Relaxed structures: Zn0.3125Cd0.6875Se/Zn0.25Cd0.4375Mg0.3125S0.875Se0.125 on InP(001)

Each layer is strained to the substrate's lattice, and an alloy is one quasirandom cell.

Bulk Zn0.25Cd0.4375Mg0.3125S0.875Se0.125, strained in its (001) plane (7 Cd, 5 Mg, 14 S, 2 Se and 4 Zn atoms), relaxed in r2SCAN+rVV10:
32
Lattice="8.3226 0 0 0 8.3226 0 0 0 10.8457" pbc="T T T"
Cd 4.137 0.02 0.682
Zn 0.011 0.081 0.685
Cd 0.002 4.073 0.677
Cd 4.143 4.119 0.664
S 6.357 0.017 1.944
S 1.954 0.028 2.022
S 6.23 4.159 2.112
S 2.078 4.153 2.191
Mg 2.061 2.025 3.415
Mg 2.028 6.314 3.415
Cd 6.286 2.025 3.486
Cd 6.27 6.312 3.466
S 4.093 1.941 4.756
S 4.088 6.392 4.792
S 0.091 2.011 4.863
S 0.058 6.335 4.898
Zn 0.026 0.032 6.142
Zn 4.138 0.032 6.104
Cd 4.092 4.146 6.05
Mg 0.073 4.159 6.075
S 6.232 0.12 7.308
S 2.098 0.018 7.355
Se 6.289 4.029 7.481
S 2.02 4.138 7.523
Mg 2.136 6.282 8.682
Zn 6.26 1.948 8.805
Mg 2.069 2.025 8.771
Cd 6.217 6.342 8.751
S 4.217 2.054 10.009
S 8.269 1.941 10.096
S 4.091 6.243 10.116
Se 0.082 6.357 10.195

A superlattice of the two layers (27 Cd, 7 Mg, 22 S, 26 Se and 14 Zn atoms), relaxed in r2SCAN:
96
Lattice="8.3226 0 0 0 8.3226 0 0 0 34.54" pbc="T T T"
Zn 4.173 0.017 0.716
Zn 8.308 0.015 0.747
Cd 4.181 4.173 0.674
Zn 8.301 4.149 0.759
Se 2.088 0.001 2.043
Se 6.232 0.091 2.126
Se 1.991 4.177 2.125
Se 6.326 4.073 2.214
Zn 6.262 2.056 3.637
Cd 2.081 2.063 3.668
Cd 2.069 6.279 3.682
Cd 6.25 6.271 3.694
Se 4.282 2.08 5.121
Se 8.215 2.067 5.137
Se 0.013 6.234 5.306
Se 4.144 6.239 5.287
Cd 0.014 0.048 6.82
Cd 4.138 0.056 6.82
Cd 0.017 4.093 6.835
Cd 4.141 4.102 6.829
Se 6.244 0.006 8.386
Se 6.24 4.156 8.412
Se 2.068 0.116 8.477
Se 2.08 4.031 8.505
Zn 2.057 2.056 9.986
Cd 6.265 2.068 10
Cd 2.06 6.248 9.976
Cd 6.271 6.256 9.983
Se 4.053 1.981 11.426
Se 0.108 2.085 11.51
Se 8.315 6.238 11.64
Se 4.175 6.336 11.559
Zn 0.007 0.04 12.918
Zn 4.175 0.04 12.922
Zn 0.007 4.122 12.927
Cd 4.179 4.113 12.974
Se 2.087 0.015 14.24
Se 6.257 0.137 14.298
Se 6.385 4.039 14.433
Se 1.958 4.158 14.379
Cd 6.299 6.291 15.831
Cd 2.043 2.039 15.918
Zn 6.303 2.048 15.878
Cd 2.027 6.297 15.888
Se 4.286 2.098 17.302
Se 8.217 1.969 17.447
Se 4.173 6.221 17.387
Se 8.311 6.354 17.537
Cd 4.161 0.021 18.922
Zn 8.307 0.022 18.963
Cd 0 4.138 18.965
Cd 4.158 4.136 18.987
S 1.96 0.015 20.267
S 6.352 0.003 20.251
S 6.244 4.167 20.436
S 2.075 4.169 20.481
Mg 2.047 2.018 21.681
Mg 2.049 6.328 21.708
Cd 6.286 2.019 21.79
Cd 6.274 6.314 21.797
S 4.075 1.933 23.041
S 4.085 6.391 23.106
S 0.101 2.009 23.157
S 0.082 6.33 23.199
Zn 0.032 0.029 24.441
Zn 4.133 0.036 24.42
Cd 4.09 4.133 24.356
Mg 0.083 4.151 24.381
S 6.234 0.12 25.616
S 2.095 0.017 25.67
Se 6.294 4.03 25.788
S 2.022 4.138 25.837
Mg 2.127 6.282 27.002
Zn 6.258 1.948 27.123
Mg 2.068 2.024 27.079
Cd 6.209 6.343 27.073
S 4.208 2.041 28.325
S 8.278 1.936 28.406
S 4.078 6.257 28.437
Se 0.082 6.36 28.513
Cd 0.015 4.069 29.833
Cd 4.126 4.119 29.815
Cd 4.107 0.024 29.881
Zn 0.02 0.083 29.858
S 6.358 0.02 31.106
S 6.228 4.153 31.237
S 1.929 0.038 31.253
S 2.077 4.148 31.36
Cd 6.283 2.039 32.632
Mg 2.031 2.059 32.643
Mg 2.014 6.286 32.616
Cd 6.294 6.294 32.603
S 4.107 1.951 33.935
S 4.113 6.397 33.924
S 0.042 2.085 34.087
S 0.029 6.247 34.099
